Relaxed structures: Fm-3m Al(110) on P-4m2 AlInAs2(100) [zincblende (110)]

9 cells of Al(110) on 4 of AlInAs2(100), with [1-1-4] along [010]; the film is strained by −1.1% and −1.9% in the plane and +1.8% along its normal. The learned potential PET-MAD placed the film on the substrate, for up to three pairs of terminations. DFT then relaxed up to 6 Å on each side of the interface, with the rest of the substrate held and the rest of the film rigid, and the same atoms of each slab alone.

The interface (Al105As48In24), relaxed in r2SCAN+rVV10:
177
Lattice="8.2796 0 0 0 11.7964 0 0 0 50.4" pbc="T T F"
As 2.068 4.077 6.925
As 6.208 4.077 6.925
As 2.068 9.975 6.925
As 6.208 9.975 6.925
In 4.138 5.458 7.579
In 8.278 5.458 7.579
In 4.138 11.357 7.579
In 8.278 11.357 7.579
Al 2.072 2.947 9.106
Al 6.211 2.947 9.106
Al 2.072 8.846 9.106
Al 6.211 8.846 9.106
As 0.001 1.599 9.17
As 4.141 1.599 9.17
As 0.001 7.498 9.17
As 4.141 7.498 9.17
As 2.074 4.267 11.228
As 6.213 4.267 11.228
As 2.074 10.165 11.228
As 6.213 10.165 11.228
In 0.004 5.884 11.266
In 4.144 5.884 11.266
In 0.004 11.782 11.266
In 4.144 11.782 11.266
As 0 1.601 13.312
As 4.14 1.601 13.312
Al 2.07 2.949 13.312
Al 6.21 2.949 13.312
As 0 7.499 13.312
As 4.14 7.499 13.312
Al 2.07 8.847 13.312
Al 6.21 8.847 13.312
In 0 0 15.382
In 4.14 0 15.382
As 2.07 4.297 15.382
As 6.21 4.297 15.382
In 0 5.898 15.382
In 4.14 5.898 15.382
As 2.07 10.195 15.382
As 6.21 10.195 15.382
As 0 1.601 17.451
As 4.14 1.601 17.451
Al 2.07 2.949 17.451
Al 6.21 2.949 17.451
As 0 7.499 17.451
As 4.14 7.499 17.451
Al 2.07 8.847 17.451
Al 6.21 8.847 17.451
In 0 0 19.521
In 4.14 0 19.521
As 2.07 4.297 19.521
As 6.21 4.297 19.521
In 0 5.898 19.521
In 4.14 5.898 19.521
As 2.07 10.195 19.521
As 6.21 10.195 19.521
As 0 1.601 21.591
As 4.14 1.601 21.591
Al 2.07 2.949 21.591
Al 6.21 2.949 21.591
As 0 7.499 21.591
As 4.14 7.499 21.591
Al 2.07 8.847 21.591
Al 6.21 8.847 21.591
In 0 0 23.661
In 4.14 0 23.661
As 2.07 4.297 23.661
As 6.21 4.297 23.661
In 0 5.898 23.661
In 4.14 5.898 23.661
As 2.07 10.195 23.661
As 6.21 10.195 23.661
As 4.111 1.623 25.709
Al 6.2 2.925 25.699
Al 2.044 2.958 25.72
As 4.16 7.496 25.734
Al 2.084 8.84 25.729
Al 6.235 8.818 25.707
As 8.263 1.583 25.75
As 0.028 7.472 25.753
As 6.144 10.164 27.75
In 4.159 0.028 27.762
As 2.123 4.308 27.789
As 6.215 4.267 27.767
In 4.171 5.914 27.811
In 8.27 5.853 27.828
As 2.088 10.2 27.777
In 8.255 11.71 27.782
Al 2.34 2.81 29.733
As 0.266 1.483 29.841
Al 6.541 2.971 29.824
As 7.961 7.593 29.772
Al 1.745 8.964 29.887
As 4.469 1.433 29.989
As 3.801 7.467 29.988
Al 5.963 9.117 29.994
Al 5.126 11.236 31.773
Al 1.215 0.846 32.086
Al 6.855 4.606 32.078
Al 3.24 6.08 32.102
Al 0.563 9.982 32.076
Al 2.251 3.555 32.21
Al 7.838 7.191 32.161
Al 4.149 8.752 32.205
Al 5.852 2.069 32.308
Al 2.799 10.711 33.448
Al 7.282 0.089 33.468
Al 5.511 6.678 33.55
Al 6.501 9.268 33.463
Al 3.565 1.475 33.577
Al 8.238 2.739 33.632
Al 4.567 4.102 33.58
Al 0.899 5.389 33.575
Al 1.852 8.018 33.573
Al 6.868 4.72 35.032
Al 7.798 7.345 35.043
Al 4.148 8.687 35.043
Al 0.481 9.988 34.995
Al 5.047 11.265 34.984
Al 1.343 0.779 35.059
Al 5.934 2.07 35.083
Al 2.29 3.441 35.056
Al 3.208 6.058 35.058
Al 6.426 9.322 36.442
Al 7.342 0.127 36.46
Al 3.664 1.448 36.475
Al 8.261 2.755 36.459
Al 4.586 4.075 36.457
Al 0.902 5.388 36.466
Al 5.503 6.693 36.464
Al 1.828 8.03 36.452
Al 2.744 10.63 36.458
Al 1.366 0.8 37.884
Al 5.966 2.111 37.884
Al 2.286 3.422 37.884
Al 6.886 4.733 37.884
Al 3.206 6.043 37.884
Al 7.806 7.354 37.884
Al 4.126 8.665 37.884
Al 0.446 9.976 37.884
Al 5.046 11.286 37.884
Al 7.345 0.144 39.339
Al 3.665 1.455 39.339
Al 8.265 2.765 39.339
Al 4.585 4.076 39.339
Al 0.905 5.387 39.339
Al 5.505 6.698 39.339
Al 1.825 8.008 39.339
Al 6.425 9.319 39.339
Al 2.745 10.63 39.339
Al 1.368 0.797 40.738
Al 5.968 2.108 40.738
Al 2.288 3.419 40.738
Al 6.887 4.729 40.738
Al 3.208 6.04 40.738
Al 7.807 7.351 40.738
Al 4.128 8.662 40.738
Al 0.448 9.972 40.738
Al 5.048 11.283 40.738
Al 7.346 0.137 42.212
Al 3.666 1.448 42.212
Al 8.266 2.758 42.212
Al 4.586 4.069 42.212
Al 0.906 5.38 42.212
Al 5.506 6.691 42.212
Al 1.826 8.001 42.212
Al 6.426 9.312 42.212
Al 2.746 10.623 42.212
Al 1.365 0.791 43.573
Al 5.965 2.102 43.573
Al 2.285 3.413 43.573
Al 6.885 4.723 43.573
Al 3.205 6.034 43.573
Al 7.805 7.345 43.573
Al 4.125 8.656 43.573
Al 0.446 9.966 43.573
Al 5.045 11.277 43.573

The strained slab of Fm-3m Al(110) alone (Al81), relaxed in r2SCAN+rVV10:
81
Lattice="8.2796 0 0 0 11.7964 0 0 0 25.6" pbc="T T F"
Al 1.37 0.785 7.116
Al 5.969 2.095 7.118
Al 2.288 3.408 7.117
Al 6.889 4.717 7.117
Al 3.208 6.03 7.118
Al 7.811 7.337 7.118
Al 4.128 8.649 7.118
Al 0.452 9.96 7.118
Al 5.05 11.27 7.118
Al 7.349 0.131 8.476
Al 3.67 1.442 8.479
Al 8.27 2.752 8.477
Al 4.59 4.063 8.477
Al 0.91 5.373 8.479
Al 5.509 6.685 8.476
Al 1.83 7.994 8.481
Al 6.43 9.306 8.476
Al 2.752 10.616 8.48
Al 1.37 0.792 9.949
Al 5.971 2.102 9.948
Al 2.291 3.412 9.949
Al 6.89 4.724 9.949
Al 3.212 6.034 9.949
Al 7.81 7.346 9.949
Al 4.132 8.655 9.949
Al 0.45 9.966 9.949
Al 5.052 11.276 9.949
Al 7.35 0.137 11.353
Al 3.671 1.448 11.353
Al 8.27 2.759 11.352
Al 4.59 4.069 11.353
Al 0.911 5.38 11.352
Al 5.511 6.691 11.353
Al 1.831 8.001 11.352
Al 6.43 9.312 11.353
Al 2.751 10.623 11.353
Al 1.371 0.794 12.796
Al 5.971 2.105 12.796
Al 2.291 3.416 12.796
Al 6.891 4.726 12.796
Al 3.211 6.037 12.796
Al 7.811 7.348 12.796
Al 4.131 8.658 12.796
Al 0.451 9.969 12.796
Al 5.051 11.28 12.796
Al 7.35 0.138 14.251
Al 3.67 1.448 14.251
Al 8.27 2.759 14.251
Al 4.59 4.07 14.251
Al 0.91 5.381 14.251
Al 5.51 6.691 14.251
Al 1.83 8.002 14.251
Al 6.43 9.313 14.251
Al 2.75 10.623 14.251
Al 1.373 0.791 15.649
Al 5.973 2.102 15.649
Al 2.293 3.412 15.649
Al 6.892 4.723 15.649
Al 3.213 6.034 15.649
Al 7.812 7.345 15.649
Al 4.133 8.655 15.649
Al 0.453 9.966 15.649
Al 5.053 11.277 15.649
Al 7.351 0.131 17.124
Al 3.671 1.441 17.124
Al 8.271 2.752 17.124
Al 4.591 4.063 17.124
Al 0.911 5.373 17.124
Al 5.511 6.684 17.124
Al 1.831 7.995 17.124
Al 6.431 9.306 17.124
Al 2.751 10.616 17.124
Al 1.371 0.785 18.484
Al 5.97 2.096 18.484
Al 2.291 3.406 18.484
Al 6.89 4.717 18.484
Al 3.211 6.028 18.484
Al 7.81 7.338 18.484
Al 4.13 8.649 18.484
Al 0.451 9.96 18.484
Al 5.05 11.271 18.484

The interface (Al105As48In24), relaxed in r2SCAN+rVV10:
177
Lattice="8.2796 0 0 0 11.7964 0 0 0 50.4" pbc="T T F"
As 4.136 1.471 6.839
As 8.276 1.471 6.839
As 4.136 7.369 6.839
As 8.276 7.369 6.839
Al 2.066 2.555 7.581
Al 6.206 2.555 7.581
Al 2.066 8.454 7.581
Al 6.206 8.454 7.581
In 0.002 0.035 9.07
In 4.142 0.035 9.07
In 0.002 5.933 9.07
In 4.142 5.933 9.07
As 2.07 4.321 9.249
As 6.21 4.321 9.249
As 2.07 10.22 9.249
As 6.21 10.22 9.249
As 0 1.577 11.236
As 4.14 1.577 11.236
As 0 7.475 11.236
As 4.14 7.475 11.236
Al 2.07 2.933 11.291
Al 6.21 2.933 11.291
Al 2.07 8.831 11.291
Al 6.21 8.831 11.291
In 0 0 13.334
In 4.14 0 13.334
As 2.07 4.297 13.334
As 6.21 4.297 13.334
In 0 5.898 13.334
In 4.14 5.898 13.334
As 2.07 10.195 13.334
As 6.21 10.195 13.334
As 0 1.601 15.404
As 4.14 1.601 15.404
Al 2.07 2.949 15.404
Al 6.21 2.949 15.404
As 0 7.499 15.404
As 4.14 7.499 15.404
Al 2.07 8.847 15.404
Al 6.21 8.847 15.404
In 0 0 17.474
In 4.14 0 17.474
As 2.07 4.297 17.474
As 6.21 4.297 17.474
In 0 5.898 17.474
In 4.14 5.898 17.474
As 2.07 10.195 17.474
As 6.21 10.195 17.474
As 0 1.601 19.544
As 4.14 1.601 19.544
Al 2.07 2.949 19.544
Al 6.21 2.949 19.544
As 0 7.499 19.544
As 4.14 7.499 19.544
Al 2.07 8.847 19.544
Al 6.21 8.847 19.544
In 0 0 21.613
In 4.14 0 21.613
As 2.07 4.297 21.613
As 6.21 4.297 21.613
In 0 5.898 21.613
In 4.14 5.898 21.613
As 2.07 10.195 21.613
As 6.21 10.195 21.613
As 0 1.601 23.683
As 4.14 1.601 23.683
Al 2.07 2.949 23.683
Al 6.21 2.949 23.683
As 0 7.499 23.683
As 4.14 7.499 23.683
Al 2.07 8.847 23.683
Al 6.21 8.847 23.683
As 2.065 4.304 25.738
As 6.185 4.317 25.721
In 8.262 5.882 25.738
As 2.099 10.193 25.736
As 6.228 10.207 25.738
In 4.164 0.01 25.776
In 4.122 5.919 25.761
In 0.029 11.782 25.759
As 0.035 1.573 27.824
As 4.22 1.607 27.85
Al 2.126 2.895 27.758
Al 6.303 2.959 27.758
As 4.128 7.538 27.831
As 8.221 7.499 27.804
Al 2.005 8.832 27.785
Al 6.17 8.901 27.815
As 1.827 10.287 29.731
As 2.255 4.235 29.784
In 4.361 5.822 29.78
As 6.457 4.18 29.898
In 0.274 5.972 29.886
In 3.892 0.133 30.011
As 5.984 10.154 29.984
In 8.166 0.334 30.18
Al 6.797 2.48 31.913
Al 3.05 3.712 32.106
Al 5.137 8.956 32.105
Al 1.469 10.085 32.148
Al 2.342 1.076 32.199
Al 5.969 11.669 32.187
Al 0.469 7.553 32.251
Al 7.71 5.003 32.4
Al 4.115 6.43 32.367
Al 0.03 0.382 33.538
Al 0.829 2.996 33.548
Al 4.603 1.794 33.566
Al 7.38 9.611 33.599
Al 3.712 10.902 33.607
Al 5.42 4.357 33.656
Al 1.822 5.618 33.711
Al 6.434 7.021 33.681
Al 2.772 8.301 33.67
Al 2.304 1.07 35.083
Al 6.891 2.367 35.086
Al 3.187 3.662 35.136
Al 0.452 7.628 35.128
Al 5.071 8.972 35.131
Al 1.367 10.25 35.111
Al 5.988 11.591 35.096
Al 7.789 4.974 35.17
Al 4.142 6.33 35.151
Al 8.267 0.419 36.528
Al 4.587 1.719 36.543
Al 0.903 3.016 36.549
Al 1.826 5.65 36.545
Al 6.436 6.981 36.541
Al 7.355 9.6 36.547
Al 3.675 10.923 36.535
Al 5.51 4.344 36.562
Al 2.753 8.286 36.551
Al 2.292 1.071 37.973
Al 6.892 2.382 37.973
Al 3.212 3.693 37.973
Al 7.812 5.003 37.973
Al 4.132 6.314 37.973
Al 0.452 7.625 37.973
Al 5.052 8.936 37.973
Al 1.372 10.246 37.973
Al 5.972 11.557 37.973
Al 8.271 0.415 39.428
Al 4.591 1.726 39.428
Al 0.911 3.036 39.428
Al 5.511 4.347 39.428
Al 1.831 5.658 39.428
Al 6.431 6.968 39.428
Al 2.751 8.279 39.428
Al 7.351 9.59 39.428
Al 3.671 10.901 39.428
Al 2.293 1.068 40.826
Al 6.893 2.379 40.826
Al 3.213 3.69 40.826
Al 7.813 5 40.826
Al 4.133 6.311 40.826
Al 0.454 7.622 40.826
Al 5.053 8.932 40.826
Al 1.374 10.243 40.826
Al 5.973 11.554 40.826
Al 8.272 0.408 42.301
Al 4.592 1.719 42.301
Al 0.912 3.029 42.301
Al 5.512 4.34 42.301
Al 1.832 5.651 42.301
Al 6.432 6.961 42.301
Al 2.752 8.272 42.301
Al 7.352 9.583 42.301
Al 3.672 10.893 42.301
Al 2.291 1.062 43.661
Al 6.891 2.373 43.661
Al 3.211 3.683 43.661
Al 7.811 4.994 43.661
Al 4.131 6.305 43.661
Al 0.451 7.616 43.661
Al 5.051 8.926 43.661
Al 1.371 10.237 43.661
Al 5.971 11.548 43.661
